Relaxed structures from a DFT study of gaseous LuBr2; name: lutetium dibromide

They can include metastable forms and fragments. An ion may have rearranged or come apart. Learned potentials proposed many of the starting structures.

The neutral form of LuBr2 (2 Br and 1 Lu atoms, doublet), relaxed in ωB97X-D3(BJ):
3
pbc="F F F"
Lu -0.152 -0.543 0.341
Br 2.271 0.136 0.59
Br -2.119 0.407 -0.931

The cation of LuBr2 (2 Br and 1 Lu atoms, charge +1, singlet), relaxed in ωB97X-D3(BJ):
3
pbc="F F F"
Lu -0.199 -0.726 0.427
Br 2.048 0.228 0.463
Br -1.85 0.498 -0.89

The anion of LuBr2 (2 Br and 1 Lu atoms, charge -1, singlet), relaxed in ωB97X-D3(BJ):
3
pbc="F F F"
Lu 0 0.005 0.001
Br 2.465 -0.099 0.883
Br -2.464 0.094 -0.884
